Cubic KReCl6 from first principles

KReCl6 was derived from NaReF6 (Fm-3m; itself a constructed crystal) by replacing Na by K, then replacing F by Cl.

How was it computed?
VASP relaxed the cell in r2SCAN, with PBE PAW potentials (Cl, K_sv, Re), a 520 eV cutoff, Gaussian smearing of 0.1 eV. A copy was also relaxed with PBEsol (GPAW) and the machine-learned potential SevenNet-0.

Computing times, on virtual CPUs of a shared Intel Xeon server
Method | k-points | One run
r2SCAN (VASP) | 7×7×7 | not given
r2SCAN (GPAW) | 7×7×7 | 22 min on 8 CPUs
PBEsol (GPAW) | 7×7×7 | 3.5 min on 6 CPUs
TM (VASP) | 7×7×7 | not given
SevenNet-0 | n/a | under 1 s on 1 CPU
One run is the wall time to compute the 8-atom cell from scratch, at fixed geometry with those k-points, plus any analysis of its bands, orbitals and charges, which differs between methods.

A machine-learned potential finds that this structure, once disturbed, distorts and gains at least 51 meV per atom. r2SCAN tends to overstate a metal's moments. r2SCAN often misses the gap of magnetic compounds like this one. The density of states is a broadened average over interpolated bands, and can be 20% or more from the value at the Fermi level itself. Bulk KReCl6 was computed with parallel spins. At its relaxed geometry under PBEsol, one antiparallel start ends about 20 meV per magnetic atom higher, and no other order was tried.

Where are the atoms?
The crystal is cubic, Fm-3m (No. 225), with a = 10.850 Å. Its sites are Cl 24e (0, 0, 0.2865); K 4a (0, 0, 0); Re 4b (0, 0, 1/2).

What does the calculation predict?
Property | r2SCAN | PBEsol | SevenNet-0
Formation energy (eV/atom) | −1.080 | −0.959 | −1.050
Spin moment per atom (μB) | 0.25 | 0.25 | n/a
Volume per atom (Å³) | 39.91 | 39.20 | 42.18
Bulk modulus (GPa) | n/a | n/a | 8
Density of states within 0.4 eV of E_F (states/eV per atom) | 0.51 | 0.52 | n/a

It has no band gap in r2SCAN, and the states at the Fermi level are mainly Re d and Cl p.

What is known of its stability?
At 0 K, SevenNet-0 finds a vibration that is very soft or unstable.